Relaxed point defects in Y2CS (P63/mmc)

Each is one defect in a periodic cell, named by the atoms that it adds and removes. Nearby atoms may have rearranged, and its site needn't be the most stable one. Unless it was free, the lattice is the bulk crystal's, which may come from another functional.

One S vacancy (C14S13Y28, charge +2), relaxed in r2SCAN:
55
Lattice="-7.4214 -6.4271 0 -9.2767 3.2135 0 0 0 -12.8961" pbc="T T T"
Y -7.421 -4.292 -11.563
Y -11.132 -4.289 -11.538
Y -12.978 -1.074 -11.541
Y -9.289 -1.075 -11.543
Y -5.563 -1.083 -11.539
Y -1.853 -1.093 -11.543
Y -7.426 2.134 -11.54
S -9.278 -5.359 -9.679
S -14.842 -2.148 -9.677
S -11.133 -2.148 -9.676
S -7.42 -2.147 -9.676
S -3.71 -2.148 -9.677
S -9.276 1.067 -9.674
S -5.568 1.066 -9.678
Y -11.131 -4.289 -7.814
Y -7.422 -4.291 -7.789
Y -12.982 -1.066 -7.811
Y -9.289 -1.072 -7.81
Y -5.565 -1.076 -7.814
Y -1.856 -1.084 -7.812
Y -7.422 2.137 -7.815
C -11.129 -0.003 -6.459
C -13.008 -3.223 -6.447
C -9.283 -3.221 -6.438
C -5.562 -3.216 -6.439
C -7.41 -0.022 -6.445
C -3.702 0.013 -6.45
C -9.271 3.209 -6.434
Y -9.354 -5.402 -5.187
Y -14.76 -2.192 -5.184
Y -7.416 -2.056 -5.186
Y -3.72 -2.172 -5.112
Y -11.101 -2.143 -5.112
Y -9.289 1.092 -5.111
Y -5.565 1.068 -5.115
S -11.064 -4.307 -3.229
S -13.047 -1.076 -3.227
S -9.243 -1.134 -3.226
S -5.612 -1.126 -3.23
S -1.824 -1.019 -3.229
S -7.437 2.205 -3.229
Y -9.355 -5.403 -1.269
Y -14.761 -2.195 -1.271
Y -11.102 -2.15 -1.345
Y -3.718 -2.17 -1.344
Y -7.412 -2.057 -1.272
Y -9.287 1.091 -1.347
Y -5.561 1.066 -1.344
C -13.01 -3.226 -0.009
C -9.281 -3.22 -0.02
C -5.563 -3.216 -0.017
C -11.131 -0.004 -0.001
C -7.411 -0.022 -0.012
C -3.703 0.013 -0.004
C -9.273 3.208 -0.021

One C vacancy (C13S14Y28, charge +2), relaxed in r2SCAN:
55
Lattice="-7.4214 -6.4271 0 -9.2767 3.2135 0 0 0 -12.8961" pbc="T T T"
C -13.024 -3.19 -12.894
C -7.421 0.049 -12.894
Y -5.57 -1.073 -11.552
Y -11.102 -4.29 -11.535
Y -7.429 -4.161 -11.493
Y -13.012 -1.1 -11.532
Y -1.964 -1.133 -11.503
Y -9.292 -1.035 -11.532
Y -7.319 2.076 -11.497
S -9.261 -5.366 -9.703
S -14.864 -2.147 -9.706
S -11.131 -2.141 -9.688
S -7.418 -2.123 -9.68
S -3.73 -2.145 -9.68
S -9.279 1.091 -9.701
S -5.552 1.057 -9.679
Y -11.127 -4.282 -7.785
Y -7.421 -4.287 -7.781
Y -12.991 -1.079 -7.783
Y -9.285 -1.064 -7.782
Y -5.567 -1.07 -7.772
Y -1.858 -1.069 -7.781
Y -7.424 2.142 -7.781
C -12.987 -3.213 -6.451
C -9.275 -3.213 -6.451
C -11.133 0.004 -6.451
C -7.421 -6.425 -6.448
C -5.565 -3.213 -6.446
C -7.422 0.003 -6.447
C -3.71 0.004 -6.445
Y -9.273 -5.352 -5.116
Y -14.84 -2.141 -5.116
Y -11.13 -2.14 -5.125
Y -7.414 -2.145 -5.114
Y -3.707 -2.132 -5.113
Y -9.276 1.076 -5.116
Y -5.571 1.072 -5.112
S -11.145 -4.267 -3.218
S -7.42 -4.3 -3.195
S -12.967 -1.064 -3.218
S -9.279 -1.087 -3.215
S -5.566 -1.069 -3.208
S -1.834 -1.063 -3.191
S -7.437 2.155 -3.194
Y -9.38 -5.288 -1.399
Y -7.404 -2.175 -1.365
Y -14.733 -2.077 -1.396
Y -3.685 -2.111 -1.364
Y -9.27 0.953 -1.403
Y -5.596 1.081 -1.363
Y -11.131 -2.137 -1.346
C -9.276 -3.257 -0.004
C -5.603 -3.238 -0.001
C -11.094 0.027 0.001
C -3.674 -0.02 -0.002

One C vacancy (C13S14Y28, charge +3, atomic moments summing to 0.4 μB), relaxed in r2SCAN:
55
Lattice="-7.4214 -6.4271 0 -9.2767 3.2135 0 0 0 -12.8961" pbc="T T T"
C -5.613 -3.247 -12.891
C -7.428 0.063 -12.892
Y -5.568 -1.072 -11.558
Y -11.083 -4.292 -11.53
Y -7.427 -4.111 -11.459
Y -2.008 -1.158 -11.465
Y -13.023 -1.115 -11.526
Y -9.302 -1.016 -11.526
Y -7.275 2.049 -11.46
S -9.246 -5.374 -9.72
S -14.875 -2.158 -9.723
S -3.742 -2.151 -9.682
S -11.132 -2.141 -9.692
S -7.417 -2.11 -9.683
S -5.54 1.049 -9.682
S -9.278 1.109 -9.716
Y -11.126 -4.28 -7.784
Y -7.419 -4.288 -7.775
Y -12.991 -1.078 -7.783
Y -9.286 -1.065 -7.782
Y -5.568 -1.069 -7.765
Y -1.86 -1.067 -7.774
Y -7.423 2.143 -7.773
C -12.987 -3.211 -6.452
C -9.274 -3.214 -6.453
C -11.132 0.006 -6.452
C -5.566 -3.215 -6.445
C -7.423 0.003 -6.445
C -3.711 0.004 -6.443
C 0.001 0 -6.449
Y -9.272 -5.354 -5.124
Y -14.84 -2.143 -5.123
Y -11.127 -2.14 -5.132
Y -7.413 -2.145 -5.114
Y -3.707 -2.131 -5.115
Y -9.278 1.076 -5.121
Y -5.574 1.071 -5.113
S -11.158 -4.258 -3.217
S -7.42 -4.319 -3.18
S -12.957 -1.059 -3.216
S -9.28 -1.101 -3.212
S -5.566 -1.069 -3.206
S -1.823 -1.051 -3.175
S -7.451 2.165 -3.176
Y -9.425 -5.259 -1.437
Y -7.395 -2.194 -1.371
Y -14.69 -2.052 -1.43
Y -3.674 -2.095 -1.37
Y -9.273 0.902 -1.438
Y -5.613 1.082 -1.367
Y -11.13 -2.138 -1.339
C -9.269 -3.272 -0.007
C -13.04 -3.188 -0.001
C -11.085 0.038 -0.005
C -3.657 -0.023 0.001

One C vacancy (C13S14Y28, charge +1, atomic moments summing to 0.6 μB), relaxed in r2SCAN:
55
Lattice="-7.4214 -6.4271 0 -9.2767 3.2135 0 0 0 -12.8961" pbc="T T T"
C -5.6 -3.24 -12.894
C -7.42 0.044 -12.892
Y -5.564 -1.069 -11.551
Y -11.103 -4.286 -11.539
Y -7.423 -4.162 -11.502
Y -13.01 -1.094 -11.536
Y -1.956 -1.136 -11.507
Y -9.286 -1.042 -11.536
Y -7.314 2.082 -11.503
S -9.261 -5.365 -9.702
S -14.861 -2.144 -9.702
S -11.13 -2.142 -9.684
S -7.417 -2.127 -9.675
S -3.723 -2.141 -9.675
S -9.275 1.091 -9.698
S -5.555 1.061 -9.674
Y -11.125 -4.28 -7.786
Y -7.421 -4.289 -7.784
Y -12.987 -1.076 -7.786
Y -9.281 -1.065 -7.785
Y -5.566 -1.069 -7.771
Y -1.852 -1.067 -7.783
Y -7.424 2.145 -7.782
C -12.988 -3.212 -6.451
C -9.274 -3.215 -6.45
C -11.132 0.006 -6.45
C -7.421 -6.426 -6.448
C -5.566 -3.217 -6.447
C -7.423 0.005 -6.446
C -3.709 0.002 -6.446
Y -9.273 -5.355 -5.115
Y -14.846 -2.144 -5.114
Y -11.131 -2.141 -5.126
Y -7.416 -2.145 -5.112
Y -3.711 -2.134 -5.112
Y -9.278 1.079 -5.113
Y -5.573 1.071 -5.111
S -11.141 -4.271 -3.222
S -7.423 -4.302 -3.199
S -12.973 -1.069 -3.223
S -9.281 -1.083 -3.222
S -5.568 -1.067 -3.213
S -1.836 -1.065 -3.195
S -7.438 2.156 -3.195
Y -9.382 -5.292 -1.391
Y -7.413 -2.168 -1.361
Y -14.741 -2.071 -1.391
Y -3.688 -2.116 -1.361
Y -9.275 0.952 -1.395
Y -5.595 1.077 -1.358
Y -11.134 -2.141 -1.345
C -9.278 -3.254 -0.004
C -13.023 -3.189 0
C -11.098 0.031 -0.002
C -3.675 -0.021 -0.001

One Y vacancy (C14S14Y27, charge -3), relaxed in r2SCAN:
55
Lattice="-7.4214 -6.4271 0 -9.2767 3.2135 0 0 0 -12.8961" pbc="T T T"
C -13.068 -3.205 -12.885
C -7.378 -0.076 -12.883
C -11.13 0.006 -12.89
C -3.667 0.069 -12.884
Y -11.081 -4.262 -11.562
Y -9.271 -1.149 -11.574
Y -5.574 -1.125 -11.562
Y -13.045 -1.023 -11.58
Y -1.789 -1.031 -11.579
Y -7.469 2.191 -11.562
S -3.709 -2.153 -9.654
S -11.126 -2.132 -9.66
S -9.295 1.074 -9.665
S -5.566 1.07 -9.665
S -9.34 -5.386 -9.593
S -14.781 -2.182 -9.597
S -7.423 -2.077 -9.6
Y -7.421 -4.284 -7.897
Y -11.124 -4.294 -7.797
Y -12.994 -1.078 -7.798
Y -9.273 -1.068 -7.799
Y -5.581 -1.067 -7.801
Y -1.858 -1.06 -7.797
Y -7.415 2.159 -7.799
C -5.558 -3.214 -6.454
C -12.995 -3.22 -6.43
C -9.275 -3.208 -6.448
C -11.129 0 -6.439
C -7.415 -0.003 -6.435
C -3.711 0.007 -6.436
C -0.003 -0.002 -6.445
Y -9.271 -5.347 -5.112
Y -14.844 -2.137 -5.111
Y -11.128 -2.145 -5.111
Y -7.413 -2.138 -5.115
Y -3.715 -2.131 -5.11
Y -9.271 1.078 -5.111
Y -5.562 1.075 -5.099
S -13.007 -1.062 -3.268
S -9.264 -1.095 -3.263
S -1.832 -1.05 -3.265
S -11.129 -4.301 -3.233
S -7.419 -4.281 -3.219
S -5.579 -1.059 -3.231
S -7.403 2.152 -3.235
Y -3.672 -2.117 -1.354
Y -9.274 1.029 -1.353
Y -7.406 -2.197 -1.252
Y -11.171 -2.116 -1.35
Y -5.564 1.082 -1.298
Y -9.229 -5.306 -1.24
Y -14.906 -2.115 -1.245
C -9.479 -3.108 -0.125
C -5.376 -3.103 -0.122
C -9.272 2.993 -0.124

One Y vacancy (C14S14Y27, charge -2, atomic moments summing to 0.6 μB), loosely relaxed in r2SCAN:
55
Lattice="-7.4214 -6.4271 0 -9.2767 3.2135 0 0 0 -12.8961" pbc="T T T"
C -13.054 -3.207 -12.877
C -7.383 -0.063 -12.883
C -11.107 -0.017 -12.893
C -3.666 0.068 -12.886
Y -5.586 -1.127 -11.553
Y -13.031 -1.029 -11.565
Y -1.803 -1.023 -11.573
Y -7.46 2.195 -11.551
Y -11.13 -4.299 -11.538
Y -9.277 -1.088 -11.548
S -3.712 -2.151 -9.657
S -11.127 -2.134 -9.657
S -9.296 1.079 -9.67
S -5.569 1.069 -9.668
S -9.365 -5.387 -9.607
S -14.777 -2.179 -9.611
S -7.429 -2.059 -9.612
Y -7.426 -4.28 -7.906
Y -11.128 -4.296 -7.787
Y -12.995 -1.079 -7.79
Y -9.27 -1.072 -7.791
Y -5.583 -1.068 -7.795
Y -1.863 -1.056 -7.792
Y -7.412 2.158 -7.792
C -7.421 -6.424 -6.449
C -12.988 -3.218 -6.428
C -9.283 -3.206 -6.447
C -5.564 -3.211 -6.45
C -11.13 0.001 -6.44
C -7.417 0.001 -6.431
C -3.714 0.003 -6.427
Y -9.269 -5.346 -5.119
Y -14.841 -2.138 -5.11
Y -11.125 -2.139 -5.102
Y -7.42 -2.144 -5.117
Y -3.709 -2.142 -5.108
Y -9.27 1.081 -5.11
Y -5.564 1.074 -5.094
S -1.836 -1.05 -3.258
S -11.128 -4.295 -3.226
S -7.412 -4.284 -3.223
S -12.989 -1.072 -3.238
S -9.266 -1.09 -3.246
S -5.579 -1.064 -3.226
S -7.403 2.153 -3.231
Y -3.669 -2.126 -1.364
Y -9.26 1.028 -1.366
Y -9.236 -5.372 -1.297
Y -7.372 -2.171 -1.291
Y -14.909 -2.099 -1.256
Y -11.163 -2.131 -1.337
Y -5.563 1.084 -1.309
C -9.439 -3.124 -0.131
C -5.388 -3.09 -0.136
C -9.297 3.009 -0.147

One interstitial C atom (C15S14Y28, charge +2), loosely relaxed in r2SCAN:
57
Lattice="-7.4214 -6.4271 0 -9.2767 3.2135 0 0 0 -12.8961" pbc="T T T"
C -0.419 -0.251 -12.537
Y -5.604 -1.059 -11.556
Y -11.09 -4.281 -11.541
Y -7.405 -4.169 -11.523
Y -13.01 -1.121 -11.548
Y -9.278 -1.028 -11.537
Y -7.324 2.099 -11.522
Y -2.124 -1.232 -11.376
S -9.261 -5.36 -9.7
S -14.86 -2.151 -9.717
S -11.125 -2.129 -9.697
S -7.426 -2.121 -9.694
S -9.277 1.097 -9.691
S -5.548 1.078 -9.7
S -3.831 -2.194 -9.602
Y -11.114 -4.271 -7.794
Y -7.41 -4.27 -7.79
Y -12.968 -1.07 -7.779
Y -1.846 -1.055 -7.77
Y -9.268 -1.046 -7.788
Y -5.569 -1.043 -7.768
Y -7.403 2.155 -7.787
C -7.4 -6.408 -6.46
C -12.967 -3.197 -6.457
C -9.254 -3.197 -6.461
C -5.556 -3.196 -6.451
C -11.105 0.025 -6.459
C -7.407 0.024 -6.45
C -3.691 0.029 -6.45
Y -9.245 -5.33 -5.123
Y -14.819 -2.118 -5.14
Y -11.086 -2.125 -5.142
Y -7.393 -2.128 -5.121
Y -3.688 -2.099 -5.132
Y -9.248 1.098 -5.119
Y -5.548 1.101 -5.118
S -12.831 -0.98 -3.31
S -7.38 -4.267 -3.218
S -11.111 -4.249 -3.219
S -9.234 -1.053 -3.215
S -5.535 -1.043 -3.217
S -1.8 -1.021 -3.194
S -7.394 2.186 -3.212
Y -14.527 -1.954 -1.541
Y -9.336 -5.278 -1.39
Y -7.377 -2.151 -1.378
Y -11.054 -2.124 -1.357
Y -3.65 -2.061 -1.366
Y -9.252 0.992 -1.39
Y -5.561 1.1 -1.374
C -16.242 -2.919 -0.378
C -12.964 -3.172 -0.017
C -9.241 -3.232 -0.016
C -5.552 -3.181 -0.014
C -11.106 0.014 -0.001
C -3.701 0.007 -0.006
C -7.415 0.066 -0.002

One interstitial C atom (C15S14Y28, charge +4), loosely relaxed in r2SCAN:
57
Lattice="-7.4214 -6.4271 0 -9.2767 3.2135 0 0 0 -12.8961" pbc="T T T"
Y -1.927 -1.179 -11.577
Y -5.643 -1.064 -11.596
Y -9.199 -1.045 -11.602
Y -7.408 2.065 -11.601
Y -11.198 -4.375 -11.549
Y -12.873 -1.176 -11.527
Y -7.42 -4.723 -11.204
S -11.078 -2.193 -9.795
S -3.764 -2.206 -9.787
S -9.27 1.045 -9.77
S -5.569 1.029 -9.769
S -9.388 -5.44 -9.687
S -14.728 -2.23 -9.685
S -7.426 -2.215 -9.749
Y -9.272 -1.088 -7.852
Y -11.149 -4.301 -7.817
Y -7.426 -4.301 -7.782
Y -12.973 -1.085 -7.817
Y -5.566 -1.098 -7.848
Y -1.86 -1.109 -7.83
Y -7.44 2.111 -7.817
C -12.985 -3.238 -6.5
C -9.275 -3.224 -6.509
C -5.57 -3.238 -6.506
C -11.141 -0.017 -6.511
C -7.42 -0.02 -6.511
C -3.712 -0.018 -6.511
C -9.286 3.197 -6.499
Y -9.288 -5.358 -5.165
Y -14.851 -2.156 -5.164
Y -11.151 -2.165 -5.194
Y -7.418 -2.157 -5.23
Y -3.695 -2.155 -5.199
Y -9.268 1.073 -5.194
Y -5.56 1.072 -5.183
S -7.42 -4.249 -3.263
S -9.394 -1.018 -3.326
S -5.456 -1.024 -3.322
S -11.087 -4.257 -3.222
S -13.048 -1.054 -3.218
S -1.86 -1.063 -3.244
S -7.432 2.134 -3.247
Y -7.427 -1.741 -1.809
Y -11.252 -2.073 -1.484
Y -3.643 -2.092 -1.461
Y -9.206 -5.401 -1.418
Y -14.923 -2.209 -1.407
Y -9.295 1.117 -1.413
Y -5.502 1.145 -1.433
C -7.43 -3.231 -0.058
C -6.078 -3.226 -0.077
C -11.201 -0.055 -0.061
C -7.444 0.021 -0.108
C -3.716 -0.019 -0.06
C -12.918 -3.194 -0.049
C -8.782 -3.235 -0.041
C -9.264 3.162 -0.008

One interstitial C atom (C15S14Y28, charge -2), loosely relaxed in r2SCAN:
57
Lattice="-7.4214 -6.4271 0 -9.2767 3.2135 0 0 0 -12.8961" pbc="T T T"
C -8.824 2.951 -12.551
Y -11.1 -4.251 -11.615
Y -7.415 -4.257 -11.615
Y -13 -1.077 -11.588
Y -5.548 -1.087 -11.607
Y -9.27 -1.032 -11.594
Y -1.841 -1.04 -11.627
Y -7.197 2.018 -11.445
S -9.256 -5.345 -9.714
S -14.828 -2.135 -9.666
S -11.128 -2.137 -9.686
S -7.43 -2.145 -9.703
S -3.688 -2.135 -9.702
S -9.27 1.069 -9.656
S -5.465 1.014 -9.612
Y -11.135 -4.268 -7.813
Y -7.425 -4.272 -7.827
Y -12.997 -1.052 -7.824
Y -9.28 -1.051 -7.821
Y -5.573 -1.074 -7.811
Y -1.856 -1.057 -7.829
Y -7.425 2.16 -7.807
C -7.429 -6.405 -6.478
C -13.001 -3.187 -6.484
C -9.289 -3.189 -6.487
C -5.577 -3.201 -6.484
C -11.146 0.026 -6.476
C -7.431 0.018 -6.475
C -3.722 0.014 -6.474
Y -9.294 -5.334 -5.158
Y -14.857 -2.114 -5.124
Y -11.147 -2.102 -5.148
Y -7.441 -2.122 -5.14
Y -3.726 -2.124 -5.137
Y -9.296 1.098 -5.135
Y -5.586 1.093 -5.145
S -11.253 -4.192 -3.347
S -7.452 -4.242 -3.305
S -13.029 -1.034 -3.256
S -9.289 -1.026 -3.259
S -5.595 -1.038 -3.273
S -1.893 -1.036 -3.297
S -7.467 2.17 -3.246
Y -9.519 -5.19 -1.515
Y -11.171 -2.084 -1.356
Y -7.453 -2.141 -1.365
Y -3.719 -2.092 -1.372
Y -14.878 -2.132 -1.335
Y -9.307 1.085 -1.347
Y -5.621 1.076 -1.343
C -7.894 -6.128 -0.411
C -9.329 -3.122 -0.058
C -3.813 0.015 -0.06
C -5.583 -3.25 -0.029
C -12.909 -3.186 -0.003
C -7.394 -0.053 -0.005
C -11.138 0.078 -0.036

One interstitial C atom (C15S14Y28, charge +1, atomic moments summing to 0.6 μB), loosely relaxed in r2SCAN:
57
Lattice="-7.4214 -6.4271 0 -9.2767 3.2135 0 0 0 -12.8961" pbc="T T T"
C -3.698 0.021 -12.885
C -0.419 -0.255 -12.534
Y -13.005 -1.121 -11.562
Y -5.605 -1.041 -11.554
Y -11.086 -4.266 -11.538
Y -7.395 -4.172 -11.53
Y -9.275 -1.039 -11.534
Y -7.328 2.11 -11.534
Y -2.122 -1.236 -11.38
S -9.263 -5.365 -9.696
S -14.85 -2.15 -9.71
S -11.13 -2.121 -9.687
S -7.418 -2.121 -9.687
S -9.282 1.094 -9.684
S -5.546 1.087 -9.689
S -3.827 -2.199 -9.599
Y -11.104 -4.266 -7.797
Y -7.406 -4.275 -7.796
Y -12.97 -1.071 -7.776
Y -1.839 -1.055 -7.778
Y -9.268 -1.045 -7.798
Y -5.563 -1.041 -7.768
Y -7.413 2.156 -7.79
C -7.404 -6.408 -6.456
C -12.97 -3.207 -6.461
C -9.249 -3.192 -6.461
C -5.557 -3.194 -6.454
C -11.102 0.024 -6.462
C -7.411 0.019 -6.456
C -3.684 0.032 -6.452
Y -9.245 -5.326 -5.121
Y -14.82 -2.117 -5.142
Y -11.093 -2.128 -5.146
Y -7.392 -2.128 -5.117
Y -3.689 -2.103 -5.137
Y -9.251 1.099 -5.117
Y -5.554 1.09 -5.119
S -12.834 -0.976 -3.314
S -11.116 -4.258 -3.224
S -7.373 -4.268 -3.228
S -9.239 -1.052 -3.223
S -5.529 -1.054 -3.226
S -1.808 -1.023 -3.203
S -7.394 2.193 -3.217
Y -14.534 -1.941 -1.527
Y -9.332 -5.285 -1.378
Y -11.054 -2.132 -1.357
Y -7.382 -2.135 -1.377
Y -9.263 0.999 -1.38
Y -5.569 1.088 -1.372
Y -3.655 -2.054 -1.35
C -16.241 -2.917 -0.375
C -12.958 -3.194 -0.027
C -9.238 -3.224 -0.014
C -5.553 -3.181 -0.013
C -11.105 0.01 0
C -7.42 0.052 -0.001

One interstitial C atom (C15S14Y28, charge +3, atomic moments summing to 0.6 μB), loosely relaxed in r2SCAN:
57
Lattice="-7.4214 -6.4271 0 -9.2767 3.2135 0 0 0 -12.8961" pbc="T T T"
Y -11.192 -4.364 -11.556
Y -1.928 -1.177 -11.576
Y -5.639 -1.053 -11.611
Y -9.201 -1.04 -11.607
Y -7.4 2.073 -11.603
Y -12.898 -1.161 -11.547
Y -7.416 -4.729 -11.219
S -11.087 -2.187 -9.795
S -3.762 -2.199 -9.774
S -9.269 1.045 -9.761
S -5.559 1.029 -9.764
S -9.383 -5.438 -9.682
S -14.736 -2.224 -9.672
S -7.424 -2.213 -9.747
Y -9.272 -1.098 -7.855
Y -11.152 -4.299 -7.819
Y -7.422 -4.303 -7.786
Y -12.973 -1.082 -7.824
Y -5.565 -1.096 -7.848
Y -1.865 -1.106 -7.831
Y -7.426 2.11 -7.824
C -12.983 -3.229 -6.496
C -9.276 -3.231 -6.508
C -5.571 -3.235 -6.503
C -11.14 -0.016 -6.516
C -7.427 -0.018 -6.514
C -3.714 -0.015 -6.505
C -9.279 3.193 -6.502
Y -9.28 -5.367 -5.162
Y -14.857 -2.155 -5.158
Y -11.148 -2.163 -5.189
Y -7.425 -2.159 -5.226
Y -3.696 -2.158 -5.195
Y -9.273 1.071 -5.187
Y -5.567 1.074 -5.183
S -7.423 -4.249 -3.264
S -9.388 -1.023 -3.339
S -5.465 -1.022 -3.33
S -11.087 -4.263 -3.241
S -13.04 -1.063 -3.222
S -1.867 -1.066 -3.248
S -7.434 2.134 -3.247
Y -7.431 -1.733 -1.793
Y -11.229 -2.086 -1.467
Y -3.655 -2.103 -1.458
Y -9.209 -5.409 -1.403
Y -14.922 -2.207 -1.403
Y -9.303 1.105 -1.408
Y -5.496 1.142 -1.435
C -8.782 -3.224 -0.052
C -7.429 -3.231 -0.058
C -6.076 -3.238 -0.064
C -11.212 -0.045 -0.065
C -7.434 0.027 -0.102
C -3.712 -0.02 -0.059
C -12.912 -3.203 -0.05
C -9.269 3.153 -0.013

One interstitial C atom (C15S14Y28, charge -1, atomic moments summing to 0.6 μB), loosely relaxed in r2SCAN:
57
Lattice="-7.4214 -6.4271 0 -9.2767 3.2135 0 0 0 -12.8961" pbc="T T T"
C -8.831 2.961 -12.548
Y -11.087 -4.254 -11.608
Y -7.415 -4.257 -11.609
Y -13 -1.077 -11.587
Y -5.556 -1.092 -11.596
Y -1.881 -1.065 -11.602
Y -9.265 -1.041 -11.583
Y -7.185 2.017 -11.434
S -9.252 -5.346 -9.722
S -14.824 -2.129 -9.672
S -11.132 -2.132 -9.697
S -7.422 -2.146 -9.706
S -3.694 -2.142 -9.706
S -9.27 1.081 -9.671
S -5.459 1.017 -9.616
Y -11.126 -4.259 -7.816
Y -7.42 -4.273 -7.823
Y -12.997 -1.059 -7.819
Y -9.285 -1.054 -7.826
Y -5.57 -1.071 -7.809
Y -1.865 -1.055 -7.828
Y -7.422 2.166 -7.804
C -7.433 -6.412 -6.481
C -12.996 -3.19 -6.48
C -9.285 -3.191 -6.482
C -5.578 -3.199 -6.478
C -11.144 0.029 -6.483
C -7.437 0.015 -6.482
C -3.722 0.021 -6.475
Y -9.29 -5.338 -5.155
Y -11.144 -2.098 -5.151
Y -14.862 -2.118 -5.136
Y -7.439 -2.121 -5.135
Y -3.723 -2.113 -5.141
Y -9.298 1.093 -5.133
Y -5.598 1.085 -5.146
S -7.448 -4.252 -3.286
S -11.261 -4.19 -3.347
S -13.03 -1.033 -3.257
S -5.59 -1.042 -3.264
S -1.895 -1.043 -3.289
S -9.296 -1.029 -3.249
S -7.468 2.176 -3.238
Y -9.536 -5.189 -1.526
Y -14.839 -2.109 -1.356
Y -11.167 -2.081 -1.365
Y -7.453 -2.132 -1.374
Y -3.718 -2.097 -1.375
Y -9.304 1.086 -1.351
Y -5.633 1.08 -1.353
C -7.891 -6.133 -0.411
C -9.34 -3.122 -0.06
C -3.779 0.017 -0.055
C -5.585 -3.251 -0.029
C -12.942 -3.192 -0.009
C -7.381 -0.05 -0.005
C -11.133 0.077 -0.036

One interstitial Y atom (C14S14Y29, charge +3), relaxed in r2SCAN:
57
Lattice="-7.4214 -6.4271 0 -9.2767 3.2135 0 0 0 -12.8961" pbc="T T T"
C -12.97 -3.182 -12.683
Y -10.835 -4.434 -11.68
Y -12.996 -0.686 -11.69
Y -7.732 2.01 -11.675
Y -7.397 -4.222 -11.577
Y -9.281 -1.072 -11.576
Y -5.608 -1.015 -11.581
Y -1.861 -1.04 -11.582
Y -12.983 -3.174 -10.377
S -9.244 -5.339 -9.667
S -7.422 -2.108 -9.683
S -3.721 -2.088 -9.666
S -9.308 1.079 -9.665
S -15.008 -2.042 -9.582
S -10.968 -2.024 -9.573
S -5.544 0.932 -9.57
Y -1.864 -1.037 -7.756
Y -11.086 -4.286 -7.691
Y -7.468 -4.22 -7.715
Y -5.569 -1.097 -7.717
Y -12.983 -0.977 -7.693
Y -9.231 -1.013 -7.713
Y -7.475 2.15 -7.693
C -12.984 -3.179 -6.478
C -7.423 -6.409 -6.414
C -9.27 -3.191 -6.402
C -5.564 -3.179 -6.399
C -11.138 0.033 -6.41
C -7.424 0.03 -6.407
C -3.703 0.034 -6.407
Y -9.273 -5.326 -5.071
Y -14.848 -2.114 -5.082
Y -11.13 -2.1 -5.08
Y -7.422 -2.108 -5.058
Y -3.706 -2.103 -5.072
Y -9.28 1.108 -5.073
Y -5.565 1.108 -5.084
S -7.392 -4.254 -3.205
S -11.15 -4.246 -3.187
S -12.986 -1.058 -3.19
S -9.295 -1.059 -3.204
S -5.579 -1.005 -3.206
S -1.854 -1.037 -3.237
S -7.406 2.182 -3.183
Y -9.235 -5.331 -1.44
Y -7.425 -2.101 -1.391
Y -3.719 -2.059 -1.442
Y -9.31 1.081 -1.436
Y -14.844 -2.099 -1.334
Y -11.135 -2.107 -1.327
Y -5.57 1.113 -1.337
C -9.239 -3.211 -0.027
C -5.564 -3.141 -0.036
C -7.465 0.019 -0.022
C -3.687 0.025 -0.04
C -0.017 0.006 -0.045
C -11.151 0.058 -0.045

S in place of one Y atom (C14S15Y27, charge +1), relaxed in r2SCAN:
56
Lattice="-7.4214 -6.4271 0 -9.2767 3.2135 0 0 0 -12.8961" pbc="T T T"
C -12.939 -3.21 -12.852
C -11.179 -0.053 -12.871
C -7.428 -0.012 -12.865
C -3.71 -0.029 -12.857
S -7.418 -3.908 -12.285
Y -11.103 -4.347 -11.474
Y -12.969 -1.143 -11.467
Y -1.879 -1.062 -11.493
Y -9.23 -1.034 -11.491
Y -5.643 -1.05 -11.472
Y -7.439 2.193 -11.498
S -11.1 -2.158 -9.693
S -3.736 -2.174 -9.694
S -9.288 1.082 -9.683
S -5.565 1.07 -9.689
S -9.331 -5.399 -9.627
S -14.792 -2.184 -9.631
S -7.429 -2.051 -9.597
Y -7.423 -4.291 -7.889
Y -11.122 -4.302 -7.769
Y -12.998 -1.085 -7.774
Y -9.276 -1.072 -7.767
Y -5.577 -1.074 -7.767
Y -1.873 -1.068 -7.775
Y -7.417 2.156 -7.771
C -12.993 -3.22 -6.417
C -9.285 -3.217 -6.44
C -5.562 -3.218 -6.444
C -11.139 -0.004 -6.427
C -7.42 -0.006 -6.42
C -3.71 0.004 -6.418
C -9.282 3.206 -6.442
Y -9.265 -5.354 -5.114
Y -11.131 -2.152 -5.11
Y -7.421 -2.155 -5.13
Y -14.858 -2.141 -5.116
Y -3.712 -2.149 -5.109
Y -9.276 1.078 -5.114
Y -5.564 1.075 -5.099
S -11.105 -4.283 -3.16
S -7.418 -4.283 -3.201
S -13 -1.081 -3.157
S -9.305 -1.058 -3.223
S -5.545 -1.054 -3.209
S -1.889 -1.092 -3.188
S -7.416 2.133 -3.2
Y -7.429 -2.019 -1.437
Y -9.285 1.072 -1.363
Y -9.217 -5.407 -1.335
Y -14.897 -2.19 -1.334
Y -11.163 -2.119 -1.344
Y -3.724 -2.135 -1.325
Y -5.542 1.095 -1.319
C -9.27 3.104 -0.146
C -8.991 -3.259 -0.004
C -5.854 -3.26 -0.031
